Relaxed structures: P21/m ZrS3(001) on Fd-3m Y2Ti2O7(110)

4 cells of ZrS3(001) on 1 of Y2Ti2O7(110), with [010] along [1-10]; the film is strained by −2.0% and −2.0% in the plane and +1.5% along its normal. The learned potential PET-MAD placed the film on the substrate, for up to three pairs of terminations. DFT then relaxed up to 6 Å on each side of the interface, with the rest of the substrate held and the rest of the film rigid, and the same atoms of each slab alone.

The interface (84 O, 72 S, 24 Ti, 24 Y and 24 Zr atoms), relaxed in r2SCAN+rVV10:
228
Lattice="7.1271 0 0 0 10.0793 0 0 0 64" pbc="T T F"
O 2 2.576 7.774
O 5.124 2.575 7.771
Ti 3.562 3.559 8.127
Y 7.125 4.025 8.091
O 2.16 5.068 8.308
O 4.972 5.071 8.309
O 0.002 5.932 9.394
O 3.562 0.152 9.716
Y 1.793 1.359 9.749
Y 5.333 1.358 9.749
O 3.564 7.019 9.706
O 0 9.928 9.666
O 7.126 2.785 9.787
O 3.563 3.017 9.843
Ti 1.869 6.147 9.799
Ti 5.257 6.149 9.798
O 1.45 7.645 11.06
O 5.677 7.645 11.06
O 2 5.03 11.231
O 5.125 5.031 11.229
Y 3.565 8.757 11.249
Ti 0 8.946 11.229
Y 0.001 3.649 11.745
Ti 3.565 3.728 11.703
O 1.444 0.04 11.861
O 5.68 0.04 11.858
O 2.118 2.55 11.905
O 5.009 2.55 11.906
O 3.562 7.64 13.244
Ti 1.795 1.181 13.339
Ti 5.347 1.183 13.339
O 3.563 4.652 13.3
Y 5.402 6.449 13.306
Y 1.722 6.451 13.303
O 7.126 8.039 13.307
O 3.566 0.519 13.37
O 0 2.076 13.352
O 7.125 5.097 13.358
O 1.461 0 14.784
O 5.666 0 14.784
O 2.103 2.52 14.784
O 5.024 2.52 14.784
Y 0 3.78 15.105
Ti 3.564 3.78 15.105
Ti 0 8.819 15.105
Y 3.564 8.819 15.105
O 2.103 5.04 15.426
O 5.024 5.04 15.426
O 1.461 7.559 15.426
O 5.666 7.559 15.426
O 3.564 0 16.887
Y 1.782 1.26 16.887
Y 5.345 1.26 16.887
O 0 2.52 16.887
O 3.564 2.974 16.887
O 0 5.494 16.887
Ti 1.782 6.3 16.887
Ti 5.345 6.3 16.887
O 3.564 7.106 16.887
O 0 9.625 16.887
O 2.103 5.04 18.348
O 5.024 5.04 18.348
O 1.461 7.559 18.348
O 5.666 7.559 18.348
Y 0 3.78 18.668
Ti 3.564 3.78 18.668
Ti 0 8.819 18.668
Y 3.564 8.819 18.668
O 1.461 0 18.989
O 5.666 0 18.989
O 2.103 2.52 18.989
O 5.024 2.52 18.989
O 3.564 0.454 20.45
Ti 1.782 1.26 20.45
Ti 5.345 1.26 20.45
O 0 2.066 20.45
O 3.564 4.586 20.45
O 0 5.04 20.45
Y 1.782 6.3 20.45
Y 5.345 6.3 20.45
O 3.564 7.559 20.45
O 0 8.013 20.45
O 1.461 0 21.911
O 5.666 0 21.911
O 2.103 2.52 21.911
O 5.024 2.52 21.911
Y 0 3.78 22.232
Ti 3.564 3.78 22.232
Ti 0 8.819 22.232
Y 3.564 8.819 22.232
O 2.103 5.04 22.553
O 5.024 5.04 22.553
O 1.461 7.559 22.553
O 5.666 7.559 22.553
O 3.564 0.056 23.975
Y 1.84 1.408 24.031
Y 5.286 1.41 24.033
O 3.563 2.997 24.028
O 0 5.547 23.973
Ti 1.777 6.227 23.995
Ti 5.354 6.226 23.995
O 3.564 7.108 23.984
O 0 9.683 24.033
O 0 2.596 24.085
O 1.448 7.586 25.425
O 5.679 7.586 25.425
O 2.119 5.076 25.475
O 5.008 5.076 25.475
Y 3.564 8.688 25.59
Ti 0 8.765 25.644
Y 0 3.723 26.069
Ti 3.564 3.907 26.098
O 1.567 10.069 26.1
O 5.56 10.069 26.1
O 2.104 2.601 26.257
O 5.023 2.601 26.256
Ti 1.693 1.114 27.526
Ti 5.434 1.114 27.526
O 3.564 7.81 27.536
O 0 8.062 27.479
O 0 1.985 27.624
O 0 5.19 27.61
Y 1.771 6.397 27.566
Y 5.356 6.397 27.566
O 3.564 4.883 27.67
O 3.564 0.915 27.929
O 1.42 0.007 29.003
O 5.707 0.007 29.003
Ti 0 8.574 29.222
Y 3.563 9.098 29.232
O 1.539 7.562 29.54
O 5.589 7.561 29.54
S -0.001 4.23 31.946
S 3.563 1.152 32.005
S 3.563 4.132 32.04
S 3.563 6.2 32.004
S 0 9.259 32.001
S 0 1.247 32.097
S 0 6.29 32.116
S 3.563 9.146 32.127
Zr 1.767 0.171 33.649
Zr 5.359 0.171 33.649
Zr 1.778 5.196 33.609
Zr 5.349 5.196 33.609
S 1.781 2.679 34.553
S 5.346 2.679 34.553
S 1.779 7.724 34.557
S 5.347 7.724 34.557
S 0 0.158 35.538
S 3.563 0.164 35.526
S 0 5.194 35.522
S 3.563 5.202 35.517
Zr -0.001 2.68 36.45
Zr 3.563 2.68 36.45
Zr -0.001 7.72 36.45
Zr 3.563 7.72 36.45
S 1.787 1.651 38.044
S 5.35 1.651 38.044
S 1.776 3.716 38.04
S 5.34 3.716 38.04
S 1.787 6.69 38.044
S 5.35 6.69 38.044
S 1.776 8.755 38.04
S 5.34 8.755 38.04
S 0.002 0.272 41.12
S 3.565 0.272 41.12
S 3.561 2.337 41.133
S 7.125 2.337 41.133
S 0.002 5.312 41.12
S 3.565 5.312 41.12
S 3.561 7.377 41.133
S 7.125 7.377 41.133
Zr 1.781 1.302 42.719
Zr 5.345 1.302 42.719
Zr 1.781 6.341 42.719
Zr 5.345 6.341 42.719
S 1.781 3.822 43.64
S 5.345 3.822 43.64
S 1.781 8.862 43.64
S 5.345 8.862 43.64
S 0 1.302 44.613
S 3.563 1.302 44.613
S 0 6.341 44.613
S 3.563 6.341 44.613
Zr -0.001 3.822 45.533
Zr 3.563 3.822 45.533
Zr -0.001 8.862 45.533
Zr 3.563 8.862 45.533
S 1.787 2.793 47.127
S 5.35 2.793 47.127
S 1.776 4.858 47.124
S 5.34 4.858 47.124
S 1.787 7.833 47.127
S 5.35 7.833 47.127
S 1.776 9.898 47.124
S 5.34 9.898 47.124
S 0.002 1.414 50.204
S 3.565 1.414 50.204
S 3.561 3.479 50.217
S 7.125 3.479 50.217
S 0.002 6.454 50.204
S 3.565 6.454 50.204
S 3.561 8.519 50.217
S 7.125 8.519 50.217
Zr 1.781 2.444 51.803
Zr 5.345 2.444 51.803
Zr 1.781 7.483 51.803
Zr 5.345 7.483 51.803
S 1.781 4.962 52.73
S 5.345 4.962 52.73
S 1.781 10.002 52.73
S 5.345 10.002 52.73
S 3.563 2.445 53.687
S 7.126 2.445 53.687
S 3.563 7.485 53.687
S 7.126 7.485 53.687
Zr 3.562 4.966 54.619
Zr 7.126 4.966 54.619
Zr 3.562 10.005 54.619
Zr 7.126 10.005 54.619
S 1.776 0.959 56.211
S 5.34 0.959 56.211
S 1.784 3.934 56.218
S 5.347 3.934 56.218
S 1.776 5.998 56.211
S 5.34 5.998 56.211
S 1.784 8.974 56.218
S 5.347 8.974 56.218

The strained slab of P21/m ZrS3(001) alone (72 S and 24 Zr atoms), relaxed in r2SCAN+rVV10:
96
Lattice="7.1271 0 0 0 10.0793 0 0 0 38.4" pbc="T T F"
S -0.001 1.155 7.114
S 3.563 1.155 7.114
S 0.002 4.122 7.111
S 3.565 4.122 7.111
S -0.001 6.195 7.114
S 3.563 6.195 7.114
S 0.001 9.162 7.111
S 3.565 9.162 7.111
Zr 1.782 0.117 8.703
Zr 5.346 0.117 8.703
Zr 1.782 5.157 8.703
Zr 5.346 5.157 8.703
S 1.782 2.637 9.629
S 5.346 2.637 9.629
S 1.782 7.677 9.629
S 5.346 7.677 9.629
S 0.001 0.117 10.599
S 3.564 0.117 10.599
S 0.001 5.157 10.599
S 3.564 5.157 10.599
Zr 0.001 2.637 11.523
Zr 3.564 2.637 11.523
Zr 0.001 7.676 11.523
Zr 3.564 7.676 11.523
S 1.788 1.608 13.117
S 5.351 1.608 13.117
S 1.778 3.673 13.113
S 5.341 3.673 13.113
S 1.788 6.647 13.117
S 5.351 6.647 13.117
S 1.778 8.712 13.113
S 5.341 8.712 13.113
S 0.003 0.229 16.194
S 3.566 0.229 16.194
S 3.562 2.294 16.207
S 7.126 2.294 16.207
S 0.003 5.269 16.194
S 3.566 5.269 16.194
S 3.562 7.333 16.207
S 7.126 7.333 16.207
Zr 1.782 1.258 17.792
Zr 5.346 1.258 17.792
Zr 1.782 6.298 17.792
Zr 5.346 6.298 17.792
S 1.782 3.779 18.713
S 5.346 3.779 18.713
S 1.782 8.819 18.713
S 5.346 8.819 18.713
S 0.001 1.259 19.686
S 3.564 1.259 19.686
S 0.001 6.298 19.686
S 3.564 6.298 19.686
Zr 0.001 3.779 20.607
Zr 3.564 3.779 20.607
Zr 0.001 8.819 20.607
Zr 3.564 8.819 20.607
S 1.788 2.75 22.201
S 5.351 2.75 22.201
S 1.778 4.815 22.197
S 5.341 4.815 22.197
S 1.788 7.79 22.201
S 5.351 7.79 22.201
S 1.778 9.854 22.197
S 5.341 9.854 22.197
S 0.003 1.371 25.277
S 3.566 1.371 25.277
S 3.562 3.436 25.29
S 7.126 3.436 25.29
S 0.003 6.411 25.277
S 3.566 6.411 25.277
S 3.562 8.476 25.29
S 7.126 8.476 25.29
Zr 1.782 2.401 26.876
Zr 5.346 2.401 26.876
Zr 1.782 7.44 26.876
Zr 5.346 7.44 26.876
S 1.782 4.919 27.803
S 5.346 4.919 27.803
S 1.782 9.959 27.803
S 5.346 9.959 27.803
S 0 2.402 28.761
S 3.564 2.402 28.761
S 0 7.442 28.761
S 3.564 7.442 28.761
Zr 0 4.922 29.692
Zr 3.563 4.922 29.692
Zr 0 9.962 29.692
Zr 3.563 9.962 29.692
S 1.777 0.916 31.285
S 5.341 0.916 31.285
S 1.785 3.891 31.291
S 5.348 3.891 31.291
S 1.777 5.955 31.285
S 5.341 5.955 31.285
S 1.785 8.931 31.291
S 5.348 8.931 31.291
